Relaxed structures from a DFT study of O on Te's site beside a vacancy of Te in the same plane in free-standing monolayer 2H-MoTe2

They can include metastable forms and reference structures, such as a clean host or a free molecule. Learned potentials proposed many of the starting structures, and made any amorphous part.

A slab (Mo36OTe70, charge -2, net moment 2 μB), relaxed in HSE06:
107
Lattice="21.0747 0 0 -10.5374 18.2512 0 0 0 20" pbc="T T F"
Te 0.09 2.006 7.978
Te -8.637 17.139 8.126
Te 3.623 1.977 8.224
Te 0.002 8.131 8.246
Te 7.063 2.013 8.296
Te 10.516 2.015 8.322
Te 1.772 4.974 8.277
Te 5.278 5.067 8.308
Te 15.728 5.056 8.293
Te -3.521 8.083 8.298
Te -5.263 11.154 8.312
Te 1.765 11.167 8.325
Te 12.278 11.163 8.336
Te -6.993 14.156 8.335
Te -3.476 14.157 8.301
Te 0.007 14.171 8.321
Te 7.035 14.244 8.346
Te 10.521 14.232 8.312
Te -5.178 17.185 8.255
Te -1.727 17.203 8.331
Te 1.734 17.216 8.334
Te 5.192 17.21 8.265
Te 13.979 2.006 8.352
Te 17.466 2.094 8.377
Te 8.77 5.076 8.361
Te 12.254 5.068 8.353
Te 3.466 8.086 8.427
Te 7.009 8.121 8.355
Te 10.521 8.126 8.351
Te 14.063 8.124 8.424
Te -1.75 11.093 8.425
Te 5.273 11.157 8.357
Te 8.772 11.178 8.383
Te 3.508 14.183 8.373
Te 8.801 17.377 8.374
Mo 0.354 0.072 9.91
Mo 1.813 2.842 9.98
Mo -6.957 18.174 10.008
Mo 17.34 0.016 10.088
Mo 5.315 3.022 10.075
Mo 8.774 3.014 10.118
Mo 12.218 3.025 10.135
Mo 15.645 3.101 10.15
Mo 3.516 5.956 10.12
Mo 14.013 6.032 10.148
Mo 6.996 6.083 10.13
Mo 10.522 6.103 10.141
Mo 0.274 6.279 10.12
Mo -1.75 8.969 10.14
Mo 5.278 9.139 10.149
Mo 8.769 9.121 10.147
Mo -5.188 9.197 10.142
Mo 1.657 9.192 10.141
Mo 12.248 9.165 10.143
Mo 3.509 12.14 10.145
Mo 14.058 12.131 10.121
Mo -3.56 12.181 10.127
Mo 0.054 12.183 10.137
Mo 7.008 12.217 10.145
Mo 10.557 12.225 10.129
Mo -8.771 15.248 10.061
Mo -5.206 15.199 10.083
Mo -1.746 15.164 10.115
Mo 1.718 15.204 10.131
Mo 5.27 15.246 10.126
Mo 8.808 15.285 10.096
Mo -3.496 18.235 10.084
Mo -0.004 18.248 10.121
Mo 3.485 18.198 10.129
Mo 19.494 1.846 10.164
Te -1.724 4.615 10.207
Mo 17.282 6.191 10.154
O 0.299 1.879 10.924
Te 8.901 17.534 11.72
Te 3.532 1.947 11.827
Te -1.757 11.101 11.846
Te -7.016 14.215 11.845
Te 7.017 1.999 11.89
Te 10.496 2.008 11.929
Te 13.966 1.993 11.923
Te 1.73 4.845 11.881
Te 5.263 5.016 11.912
Te 8.758 5.057 11.901
Te 12.247 5.058 11.931
Te 3.455 8.055 11.852
Te 7.007 8.103 11.933
Te 10.523 8.123 11.939
Te 14.063 8.13 11.868
Te -5.27 11.179 11.95
Te 5.274 11.162 11.938
Te 8.784 11.191 11.902
Te 12.285 11.186 11.928
Te -3.504 14.189 11.915
Te -0.008 14.185 11.933
Te 3.512 14.199 11.896
Te 7.061 14.284 11.906
Te 10.55 14.29 11.886
Te -5.245 17.22 11.858
Te -1.763 17.214 11.883
Te 1.728 17.221 11.92
Te -8.704 17.279 11.867
Te 17.449 2.067 11.951
Te 15.72 5.053 12.009
Te -3.52 8.096 11.995
Te 0.005 8.105 12.022
Te 1.759 11.168 11.958
Te 5.226 17.233 11.965

A slab (Mo36OTe70, charge -2, net moment 4 μB), relaxed in HSE06:
107
Lattice="21.0747 0 0 -10.5374 18.2512 0 0 0 20" pbc="T T F"
Te 0.096 1.979 7.964
Te -8.624 17.121 8.103
Te 3.632 1.959 8.188
Te -0.007 8.177 8.201
Te -5.169 17.177 8.233
Te 5.198 17.213 8.246
Te 7.059 2.015 8.284
Te 10.517 2.019 8.305
Te 13.984 2.011 8.33
Te 1.701 4.964 8.308
Te 5.25 5.063 8.294
Te 8.76 5.076 8.339
Te 12.255 5.07 8.338
Te 15.738 5.061 8.28
Te -3.516 8.096 8.287
Te 6.999 8.115 8.34
Te 10.517 8.122 8.332
Te -5.263 11.155 8.294
Te 1.769 11.173 8.315
Te 5.272 11.157 8.337
Te 12.277 11.158 8.318
Te -6.987 14.149 8.311
Te -3.47 14.161 8.282
Te 0.012 14.176 8.304
Te 3.512 14.189 8.349
Te 7.036 14.239 8.328
Te 10.52 14.223 8.291
Te -1.723 17.207 8.309
Te 1.738 17.222 8.318
Te 8.801 17.362 8.346
Te 17.477 2.095 8.362
Te 3.459 8.087 8.392
Te 14.064 8.124 8.402
Te -1.754 11.113 8.398
Te 8.769 11.171 8.358
Mo 0.355 0.038 9.885
Mo 1.829 2.778 9.965
Mo -8.765 15.233 10.038
Mo -6.945 18.16 9.988
Mo 10.533 0 10.103
Mo 17.351 0.014 10.068
Mo 5.296 3.016 10.058
Mo 8.774 3.02 10.1
Mo 12.223 3.025 10.117
Mo 15.65 3.097 10.131
Mo 3.496 5.979 10.102
Mo 14.016 6.038 10.13
Mo 6.983 6.071 10.111
Mo 10.512 6.101 10.122
Mo 17.299 6.201 10.138
Mo 0.217 6.374 10.105
Mo -1.743 9.005 10.123
Mo 5.26 9.136 10.129
Mo 8.765 9.12 10.127
Mo -5.193 9.2 10.125
Mo 1.668 9.185 10.124
Mo 12.248 9.159 10.124
Mo 14.058 12.13 10.101
Mo -3.56 12.187 10.108
Mo 0.047 12.189 10.119
Mo 3.517 12.153 10.126
Mo 7.01 12.209 10.125
Mo 10.551 12.216 10.108
Mo -5.202 15.195 10.063
Mo -1.741 15.171 10.096
Mo 1.727 15.206 10.112
Mo 5.271 15.246 10.106
Mo 8.809 15.28 10.076
Mo -3.493 18.23 10.066
Mo 3.491 18.206 10.11
Mo 19.512 1.842 10.151
Te -1.713 4.623 10.182
O 0.319 1.827 10.914
Te 8.905 17.526 11.703
Te 3.538 1.926 11.83
Te 1.673 4.839 11.815
Te 3.452 8.057 11.848
Te -1.761 11.123 11.838
Te -7.012 14.209 11.826
Te -5.238 17.211 11.841
Te -8.695 17.26 11.842
Te 7.014 2 11.866
Te 10.497 2.011 11.91
Te 13.971 1.997 11.907
Te 17.456 2.065 11.93
Te 5.236 5.014 11.89
Te 8.748 5.058 11.886
Te 12.247 5.06 11.909
Te 6.997 8.098 11.908
Te 10.519 8.121 11.919
Te 14.062 8.131 11.853
Te -5.271 11.182 11.931
Te 1.764 11.175 11.932
Te 5.273 11.161 11.918
Te 8.782 11.185 11.886
Te 12.283 11.182 11.906
Te -3.5 14.194 11.897
Te -0.003 14.191 11.914
Te 3.517 14.206 11.882
Te 7.062 14.279 11.884
Te 10.552 14.28 11.865
Te -1.759 17.217 11.868
Te 1.733 17.226 11.899
Te 5.232 17.235 11.944
Te 15.729 5.058 11.985
Te -3.516 8.111 11.973
Te -0.003 8.152 12.036

A slab (Mo36OTe70, charge -2), relaxed in HSE06:
107
Lattice="21.0747 0 0 -10.5374 18.2512 0 0 0 20" pbc="T T F"
Te 0.139 1.935 7.91
Te 1.794 5.008 8.292
Te -3.549 8.185 8.342
Te 3.581 2.009 8.373
Te 17.566 2.101 8.379
Te -1.818 5.043 8.383
Te 15.71 5.08 8.365
Te -0.01 8.12 8.362
Te -8.738 17.182 8.36
Te -5.219 17.215 8.42
Te 8.806 17.261 8.403
Te 7.047 2.02 8.468
Te 10.522 2.024 8.494
Te 14.008 2.026 8.456
Te 5.277 5.066 8.459
Te 8.766 5.069 8.524
Te 12.254 5.067 8.501
Te 3.494 8.073 8.502
Te 7.011 8.108 8.514
Te 10.515 8.111 8.513
Te 14.031 8.117 8.501
Te 5.264 11.145 8.514
Te -5.28 11.189 8.452
Te -1.752 11.166 8.47
Te 1.764 11.155 8.476
Te 8.765 11.151 8.522
Te 12.28 11.154 8.496
Te -7.013 14.187 8.466
Te -3.493 14.2 8.467
Te 0.018 14.2 8.484
Te 3.527 14.204 8.512
Te 7.029 14.21 8.496
Te 10.531 14.185 8.455
Te -1.733 17.234 8.49
Te 1.767 17.24 8.499
Te 5.288 17.268 8.46
Mo -1.363 2.834 9.917
Mo 0.098 0.166 10.032
Mo 1.637 2.898 10.014
Mo 0.042 6.003 10.031
Mo 17.435 6.154 10.08
Mo 17.617 0.082 10.178
Mo 5.269 3.037 10.226
Mo 15.757 3.09 10.201
Mo 3.456 5.968 10.218
Mo -1.778 9.088 10.194
Mo 1.704 9.103 10.23
Mo -5.245 9.172 10.226
Mo -3.525 12.18 10.25
Mo -5.256 15.222 10.242
Mo 12.284 15.217 10.219
Mo 8.822 15.252 10.234
Mo -7.009 18.23 10.156
Mo 10.544 0.005 10.284
Mo 14.075 0.015 10.263
Mo 8.767 3.022 10.289
Mo 12.266 3.03 10.279
Mo 6.986 6.076 10.292
Mo 10.521 6.089 10.303
Mo 14.042 6.058 10.256
Mo 5.252 9.105 10.291
Mo 8.764 9.118 10.307
Mo 12.27 9.137 10.285
Mo -7.024 12.176 10.264
Mo 0.013 12.17 10.261
Mo 3.508 12.159 10.288
Mo 7.016 12.185 10.295
Mo 10.534 12.19 10.28
Mo -1.746 15.202 10.269
Mo 1.758 15.214 10.284
Mo 5.293 15.255 10.273
Mo -3.518 18.245 10.252
O 0.128 1.962 10.976
Te 17.82 2.266 11.842
Te 3.388 2.023 11.91
Te 1.552 4.851 11.911
Te -0.064 7.937 11.933
Te -8.823 17.333 11.93
Te 8.904 17.419 11.916
Te 6.98 2.014 12.047
Te 14.086 2.05 12.04
Te 5.195 5.028 12.044
Te 15.881 5.066 12.018
Te 3.433 8.02 12.003
Te -3.503 8.055 11.984
Te 14.083 8.111 12.015
Te -1.76 11.104 12.001
Te 1.734 11.105 12.047
Te -5.261 11.158 12.047
Te -7.035 14.23 12.023
Te -3.517 14.196 12.042
Te 10.545 14.247 12.041
Te 7.064 14.263 12.047
Te -1.764 17.234 12.049
Te -5.305 17.255 12.013
Te 5.368 17.334 12.019
Te 10.53 2.023 12.079
Te 8.753 5.058 12.072
Te 12.306 5.063 12.064
Te 6.992 8.098 12.087
Te 10.535 8.115 12.09
Te 5.254 11.144 12.075
Te 8.777 11.172 12.073
Te 12.296 11.17 12.062
Te 0.004 14.184 12.061
Te 3.536 14.215 12.056
Te 1.788 17.251 12.058

A slab (Mo36OTe70, charge +2), relaxed in HSE06:
107
Lattice="21.0747 0 0 -10.5374 18.2512 0 0 0 20" pbc="T T F"
Te -0.008 1.978 7.958
Te 17.613 2.034 8.311
Te 3.498 2.05 8.339
Te -1.768 5.018 8.302
Te 1.747 5.076 8.264
Te -3.542 8.094 8.346
Te 0.022 8.104 8.306
Te -8.796 17.215 8.33
Te 7.023 2.045 8.421
Te 10.546 2.046 8.443
Te 14.097 2.057 8.449
Te 5.255 5.084 8.416
Te 12.289 5.078 8.45
Te 15.802 5.108 8.352
Te 3.51 8.081 8.441
Te 14.036 8.109 8.441
Te -5.281 11.147 8.412
Te -1.753 11.144 8.417
Te 1.771 11.146 8.419
Te 5.271 11.139 8.446
Te 12.285 11.144 8.436
Te -7.028 14.188 8.415
Te -3.507 14.195 8.413
Te 0.012 14.199 8.419
Te 7.036 14.188 8.436
Te 10.527 14.171 8.399
Te -5.26 17.237 8.376
Te -1.744 17.25 8.435
Te 5.281 17.235 8.388
Te 8.788 17.238 8.368
Te 1.776 17.252 8.441
Te 8.772 5.08 8.462
Te 7.019 8.108 8.456
Te 10.525 8.109 8.456
Te 8.774 11.141 8.455
Te 3.525 14.194 8.45
Mo 0.03 0.188 10.036
Mo -1.509 2.911 9.985
Mo 1.528 2.977 9.973
Mo -0.027 6.038 10.019
Mo 3.471 0.013 10.116
Mo -3.478 6.056 10.086
Mo -1.746 9.027 10.139
Mo 6.997 0.01 10.197
Mo 10.554 0.02 10.226
Mo 14.112 0.009 10.208
Mo 17.584 0.041 10.152
Mo 8.772 3.044 10.233
Mo 5.219 3.055 10.182
Mo 12.315 3.054 10.235
Mo 15.947 3.114 10.156
Mo 3.428 6.008 10.184
Mo 6.988 6.079 10.242
Mo 14.085 6.074 10.218
Mo -5.244 9.111 10.203
Mo 1.715 9.089 10.192
Mo 5.257 9.11 10.239
Mo 12.286 9.128 10.238
Mo 3.517 12.149 10.23
Mo -3.53 12.156 10.196
Mo 0.019 12.159 10.2
Mo 7.021 12.166 10.239
Mo 10.538 12.173 10.228
Mo 14.046 12.162 10.214
Mo -5.272 15.226 10.19
Mo -1.751 15.203 10.21
Mo 1.756 15.213 10.224
Mo 5.302 15.242 10.215
Mo 8.818 15.235 10.195
Mo 12.257 15.226 10.17
Mo 10.541 6.089 10.251
Mo 8.774 9.119 10.251
O -0.008 2.016 10.935
Te 3.318 2.062 11.865
Te 17.823 2.137 11.872
Te 1.508 4.902 11.884
Te -3.465 8.024 11.938
Te -0.037 7.974 11.915
Te -1.754 11.081 11.941
Te -8.847 17.335 11.901
Te 8.874 17.36 11.902
Te 6.966 2.033 11.99
Te 10.547 2.037 12.022
Te 14.163 2.074 11.961
Te 5.189 5.041 11.999
Te 8.761 5.067 12.028
Te 12.323 5.071 12.026
Te 15.928 5.085 11.967
Te 3.459 8.044 11.979
Te 7.004 8.1 12.039
Te 10.538 8.113 12.042
Te 14.071 8.108 12.003
Te -5.263 11.141 11.999
Te 1.744 11.115 11.998
Te 5.261 11.145 12.031
Te 8.783 11.161 12.029
Te 12.299 11.164 12.021
Te -7.045 14.23 11.972
Te -3.522 14.193 11.986
Te -0.002 14.183 12.005
Te 3.531 14.205 12
Te 7.06 14.231 12.001
Te 10.548 14.224 12.001
Te -1.771 17.247 11.988
Te -5.33 17.27 11.96
Te 1.791 17.256 12.001
Te 5.336 17.28 11.999

A slab (Mo36OTe70, charge +2), relaxed in HSE06:
107
Lattice="21.0747 0 0 -10.5374 18.2512 0 0 0 20" pbc="T T F"
Te 0.189 1.886 7.944
Te -8.572 17.089 8.14
Te 3.594 2.02 8.253
Te 13.984 2.016 8.349
Te 17.373 1.963 8.289
Te -3.463 8.145 8.292
Te -0.031 8.143 8.278
Te 10.537 14.202 8.35
Te -5.177 17.217 8.335
Te 5.14 17.161 8.285
Te 7.04 2.058 8.394
Te 10.531 2.057 8.417
Te 5.228 5.096 8.38
Te 8.774 5.096 8.4
Te 12.309 5.091 8.415
Te 3.481 8.094 8.401
Te 7.009 8.113 8.419
Te 10.537 8.116 8.415
Te 14.062 8.13 8.391
Te -5.254 11.132 8.395
Te 1.762 11.134 8.41
Te 5.271 11.141 8.397
Te 12.288 11.147 8.378
Te -1.741 11.165 8.4
Te 8.776 11.155 8.401
Te -6.98 14.138 8.362
Te -3.478 14.184 8.375
Te 0.009 14.192 8.392
Te 3.5 14.162 8.405
Te 7.026 14.213 8.383
Te -1.73 17.24 8.38
Te 1.727 17.235 8.409
Te 8.801 17.364 8.368
Te 1.58 5.027 8.474
Te 15.924 5.128 8.473
Mo -10.129 18.206 9.939
Mo 19.465 1.49 9.953
Mo 1.74 2.75 10.03
Mo 5.211 3.051 10.145
Te -1.735 4.266 10.102
Mo -0.273 6.341 10.143
Mo -8.753 15.233 10.106
Mo -5.245 15.201 10.145
Mo 8.81 15.259 10.129
Mo -6.996 18.243 10.064
Mo 6.749 18.179 10.122
Mo 7.05 0.005 10.161
Mo 10.521 0.014 10.193
Mo 14.055 -0.001 10.178
Mo 12.32 3.048 10.199
Mo 15.7 2.998 10.16
Mo 8.773 3.083 10.194
Mo 3.468 6.071 10.172
Mo 6.997 6.07 10.193
Mo 10.534 6.086 10.202
Mo 14.064 6.143 10.187
Mo -3.245 6.33 10.155
Mo -5.212 9.089 10.179
Mo -1.744 9.091 10.173
Mo 1.695 9.078 10.184
Mo 5.235 9.124 10.197
Mo 8.778 9.136 10.197
Mo 12.31 9.146 10.19
Mo 3.526 12.139 10.194
Mo 14.047 12.139 10.17
Mo -3.507 12.167 10.178
Mo 0.011 12.17 10.189
Mo 7.021 12.188 10.183
Mo 10.55 12.196 10.168
Mo -1.744 15.214 10.18
Mo 1.752 15.199 10.191
Mo 5.262 15.225 10.173
O 0.249 1.76 10.921
Te 1.531 4.909 11.775
Te 8.888 17.469 11.751
Te 3.456 1.983 11.927
Te 6.987 2.046 11.944
Te 17.539 1.994 11.898
Te 15.957 5.111 11.858
Te -7.019 14.198 11.923
Te 7.066 14.253 11.942
Te 10.553 14.262 11.922
Te -8.69 17.246 11.937
Te -5.263 17.246 11.911
Te 14.034 2.013 12.014
Te 10.528 2.053 11.978
Te 5.201 5.057 11.966
Te 8.764 5.09 11.997
Te 12.324 5.093 11.981
Te -3.459 8.125 12.044
Te 3.464 8.068 11.972
Te 7.005 8.108 11.977
Te 10.542 8.125 11.981
Te 14.073 8.133 11.982
Te -5.262 11.142 11.959
Te 1.757 11.126 11.969
Te -1.75 11.155 11.962
Te 5.28 11.15 11.99
Te 8.789 11.181 11.967
Te 12.288 11.173 11.977
Te -3.511 14.201 11.961
Te -0.001 14.195 11.983
Te 3.517 14.176 11.969
Te -1.763 17.243 11.978
Te 1.742 17.24 11.969
Te 5.201 17.192 12.034
Te -0.037 8.096 12.056

A slab (Mo36OTe70, charge +1, net moment 1 μB), relaxed in HSE06:
107
Lattice="21.0747 0 0 -10.5374 18.2512 0 0 0 20" pbc="T T F"
Te -0.016 1.998 7.942
Te -1.769 5.019 8.136
Te 3.502 2.045 8.344
Te 17.601 2.042 8.293
Te 1.711 5.075 8.296
Te 0.013 8.079 8.342
Te 7.018 2.042 8.438
Te 14.075 2.042 8.427
Te 5.246 5.088 8.431
Te 15.833 5.105 8.373
Te -3.525 8.069 8.363
Te 3.509 8.083 8.447
Te 14.04 8.109 8.435
Te -5.273 11.141 8.437
Te 1.766 11.142 8.443
Te -1.75 11.153 8.407
Te -7.031 14.188 8.436
Te -3.511 14.195 8.435
Te 0.014 14.2 8.447
Te 10.53 14.18 8.423
Te -8.806 17.233 8.363
Te -5.261 17.238 8.395
Te 5.286 17.247 8.414
Te 8.8 17.241 8.37
Te 10.544 2.044 8.46
Te 8.771 5.077 8.481
Te 12.294 5.079 8.453
Te 7.015 8.109 8.48
Te 10.529 8.112 8.482
Te 5.271 11.142 8.48
Te 8.775 11.144 8.481
Te 12.283 11.146 8.461
Te 3.529 14.194 8.465
Te 7.032 14.196 8.461
Te -1.747 17.245 8.45
Te 1.772 17.247 8.455
Mo -1.54 3.014 9.909
Mo -0.008 0.231 10.033
Mo 1.527 2.964 9.972
Mo -0.16 5.972 10.015
Mo 3.479 0.017 10.136
Mo 17.62 0.061 10.145
Mo 15.908 3.089 10.137
Mo -3.339 5.995 10.064
Mo -1.754 9.065 10.136
Mo 7.001 0.007 10.215
Mo 10.549 0.016 10.24
Mo 14.096 0.017 10.22
Mo 8.768 3.038 10.248
Mo 5.214 3.061 10.191
Mo 12.329 3.053 10.234
Mo 3.423 6.02 10.194
Mo 14.085 6.088 10.214
Mo 1.733 9.076 10.199
Mo 15.823 9.085 10.202
Mo -3.505 12.15 10.212
Mo -0.002 12.152 10.218
Mo 14.046 12.158 10.233
Mo -5.277 15.23 10.21
Mo -1.758 15.204 10.228
Mo 1.771 15.214 10.242
Mo 5.291 15.247 10.237
Mo 8.817 15.244 10.209
Mo 12.263 15.228 10.193
Mo 6.987 6.078 10.258
Mo 10.547 6.085 10.263
Mo 5.246 9.102 10.262
Mo 8.771 9.119 10.275
Mo 12.307 9.121 10.255
Mo 3.507 12.157 10.252
Mo 7.03 12.173 10.264
Mo 10.537 12.181 10.252
O -0.042 2.095 10.908
Te 17.836 2.203 11.844
Te 3.308 2.073 11.872
Te 1.459 4.9 11.864
Te 15.982 5.077 11.927
Te -0.073 7.931 11.9
Te -3.428 7.973 11.927
Te -8.873 17.363 11.9
Te 8.873 17.392 11.92
Te 6.958 2.036 12.002
Te 10.558 2.042 12.026
Te 14.168 2.073 11.971
Te 5.172 5.045 12.011
Te 8.764 5.063 12.039
Te 12.346 5.07 12.028
Te 3.445 8.037 12.006
Te 14.092 8.092 12.023
Te -5.248 11.117 11.999
Te -1.754 11.076 11.969
Te 1.73 11.098 12.008
Te 5.257 11.145 12.045
Te 12.302 11.16 12.038
Te -7.045 14.227 11.993
Te -3.527 14.188 12
Te 0.001 14.182 12.013
Te 3.534 14.208 12.027
Te 7.058 14.248 12.02
Te 10.544 14.239 12.021
Te -1.77 17.246 12.007
Te -5.33 17.275 11.979
Te 1.792 17.261 12.016
Te 5.357 17.314 11.991
Te 6.997 8.095 12.058
Te 10.548 8.109 12.053
Te 8.785 11.163 12.054

A slab (Mo36OTe70, charge +1, net moment 1 μB), relaxed in HSE06:
107
Lattice="21.0747 0 0 -10.5374 18.2512 0 0 0 20" pbc="T T F"
Te -0.009 1.972 7.955
Te 17.602 2.028 8.301
Te -1.767 5.027 8.307
Te 1.738 5.067 8.286
Te -3.536 8.098 8.344
Te 0.019 8.102 8.319
Te -8.795 17.217 8.345
Te 3.497 2.048 8.354
Te 7.023 2.039 8.428
Te 10.55 2.039 8.449
Te 14.09 2.048 8.449
Te 5.259 5.079 8.416
Te 12.293 5.076 8.446
Te 15.81 5.099 8.36
Te 14.044 8.107 8.45
Te -5.276 11.148 8.42
Te -1.75 11.14 8.431
Te 1.771 11.146 8.426
Te 12.287 11.141 8.443
Te -7.027 14.185 8.424
Te -3.507 14.193 8.423
Te 0.014 14.196 8.431
Te 7.034 14.184 8.437
Te 10.533 14.169 8.403
Te -5.258 17.235 8.385
Te -1.743 17.244 8.445
Te 1.775 17.246 8.442
Te 5.281 17.233 8.399
Te 8.792 17.229 8.368
Te 8.776 5.074 8.473
Te 3.506 8.081 8.455
Te 7.02 8.104 8.461
Te 10.53 8.105 8.461
Te 5.273 11.136 8.455
Te 8.776 11.136 8.464
Te 3.526 14.189 8.457
Mo 0.016 0.195 10.036
Mo -1.521 2.899 9.961
Mo 1.519 2.969 9.987
Mo -0.041 6.049 10.041
Mo 3.478 0.008 10.128
Mo 17.599 0.044 10.147
Mo -3.467 6.08 10.094
Mo -1.751 9.021 10.146
Mo 7 0.007 10.205
Mo 10.559 0.013 10.231
Mo 14.102 0 10.214
Mo 8.774 3.033 10.238
Mo 5.224 3.06 10.185
Mo 12.318 3.058 10.232
Mo 15.94 3.104 10.156
Mo 3.442 5.995 10.19
Mo 6.987 6.077 10.245
Mo 14.085 6.063 10.219
Mo -5.234 9.109 10.205
Mo 1.709 9.092 10.197
Mo 5.262 9.106 10.245
Mo 12.289 9.124 10.242
Mo 3.517 12.143 10.235
Mo -3.526 12.155 10.206
Mo 0.02 12.155 10.211
Mo 7.024 12.168 10.243
Mo 10.541 12.173 10.231
Mo 14.048 12.156 10.22
Mo -5.273 15.226 10.198
Mo -1.751 15.198 10.218
Mo 1.762 15.215 10.229
Mo 5.302 15.233 10.22
Mo 8.817 15.224 10.192
Mo 12.26 15.222 10.178
Mo 10.55 6.086 10.253
Mo 8.776 9.108 10.256
O -0.016 2.026 10.941
Te 3.319 2.062 11.867
Te 17.816 2.135 11.868
Te 1.53 4.912 11.885
Te -0.044 7.977 11.937
Te -1.753 11.08 11.948
Te -8.856 17.337 11.9
Te 8.874 17.355 11.901
Te 6.967 2.03 11.994
Te 10.555 2.034 12.022
Te 14.163 2.066 11.959
Te 5.196 5.039 12.008
Te 8.766 5.062 12.024
Te 12.33 5.068 12.029
Te 15.932 5.079 11.961
Te -3.461 8.026 11.96
Te 3.458 8.041 11.978
Te 7.005 8.095 12.044
Te 10.543 8.108 12.045
Te 14.079 8.102 12.001
Te -5.259 11.137 12.003
Te 1.744 11.113 12.006
Te 5.265 11.141 12.033
Te 8.784 11.157 12.028
Te 12.299 11.16 12.024
Te -7.044 14.224 11.977
Te -3.523 14.192 11.992
Te 0.003 14.183 12.008
Te 3.534 14.201 12.003
Te 7.061 14.23 12.005
Te 10.546 14.223 12.004
Te -1.767 17.243 11.993
Te -5.326 17.268 11.969
Te 1.792 17.253 12.01
Te 5.344 17.281 11.989

A slab (Mo36OTe70), relaxed in HSE06:
107
Lattice="21.0747 0 0 -10.5374 18.2512 0 0 0 20" pbc="T T F"
Te -0.017 1.997 7.944
Te -1.768 5.019 8.144
Te 3.501 2.046 8.343
Te 17.602 2.041 8.295
Te 1.714 5.073 8.299
Te 0.013 8.076 8.34
Te 7.021 2.041 8.439
Te 14.076 2.043 8.431
Te 5.248 5.085 8.432
Te 15.833 5.102 8.373
Te -3.522 8.069 8.363
Te 14.04 8.108 8.441
Te -5.272 11.137 8.435
Te 1.769 11.14 8.442
Te -1.749 11.152 8.412
Te -7.029 14.186 8.433
Te -3.508 14.193 8.435
Te 0.015 14.197 8.445
Te 10.531 14.175 8.425
Te -8.804 17.231 8.363
Te -5.259 17.235 8.394
Te -1.745 17.245 8.448
Te 5.287 17.243 8.417
Te 8.799 17.239 8.371
Te 10.546 2.041 8.462
Te 8.773 5.078 8.482
Te 12.297 5.078 8.457
Te 3.51 8.083 8.451
Te 7.019 8.107 8.482
Te 10.53 8.108 8.482
Te 5.273 11.139 8.479
Te 8.775 11.141 8.482
Te 12.287 11.143 8.464
Te 3.529 14.193 8.469
Te 7.035 14.192 8.46
Te 1.773 17.245 8.454
Mo -1.542 3.012 9.913
Mo -0.007 0.225 10.032
Mo 1.526 2.962 9.974
Mo -0.154 5.972 10.017
Mo 3.482 0.019 10.133
Mo 17.621 0.063 10.146
Mo 15.915 3.087 10.139
Mo -3.346 5.997 10.062
Mo -1.749 9.059 10.135
Mo 7.002 0.004 10.212
Mo 10.551 0.01 10.239
Mo 14.096 0.016 10.219
Mo 8.771 3.04 10.247
Mo 5.213 3.057 10.188
Mo 12.327 3.053 10.235
Mo 3.427 6.018 10.194
Mo 14.091 6.084 10.215
Mo 1.727 9.074 10.197
Mo 15.829 9.083 10.202
Mo -3.51 12.148 10.21
Mo 0.004 12.15 10.216
Mo -7.021 12.161 10.231
Mo -5.278 15.224 10.206
Mo -1.752 15.206 10.225
Mo 1.766 15.215 10.24
Mo 5.298 15.239 10.236
Mo 8.818 15.243 10.208
Mo 12.264 15.225 10.19
Mo 6.987 6.076 10.258
Mo 10.547 6.082 10.264
Mo 5.251 9.101 10.261
Mo 8.776 9.117 10.275
Mo 12.301 9.119 10.255
Mo 3.511 12.152 10.251
Mo 7.028 12.171 10.263
Mo 10.537 12.175 10.25
O -0.042 2.09 10.909
Te 17.837 2.199 11.848
Te 3.31 2.07 11.87
Te 1.466 4.9 11.864
Te 15.984 5.074 11.927
Te -0.072 7.93 11.902
Te -3.425 7.973 11.926
Te -8.868 17.36 11.894
Te 8.873 17.387 11.916
Te 6.96 2.033 11.996
Te 10.558 2.037 12.023
Te 14.168 2.073 11.968
Te 5.174 5.041 12.008
Te 8.765 5.062 12.038
Te 12.348 5.069 12.027
Te 3.446 8.038 12.001
Te 14.092 8.093 12.017
Te -5.246 11.114 11.998
Te -1.753 11.076 11.963
Te 1.732 11.097 12.005
Te 5.259 11.142 12.044
Te 12.306 11.159 12.033
Te -7.043 14.226 11.99
Te -3.524 14.187 11.993
Te 0 14.18 12.011
Te 3.532 14.207 12.02
Te 7.062 14.244 12.019
Te 10.546 14.234 12.015
Te -1.77 17.244 12.004
Te -5.329 17.271 11.972
Te 1.792 17.258 12.014
Te 5.357 17.31 11.987
Te 7.001 8.094 12.056
Te 10.549 8.106 12.054
Te 8.785 11.162 12.051
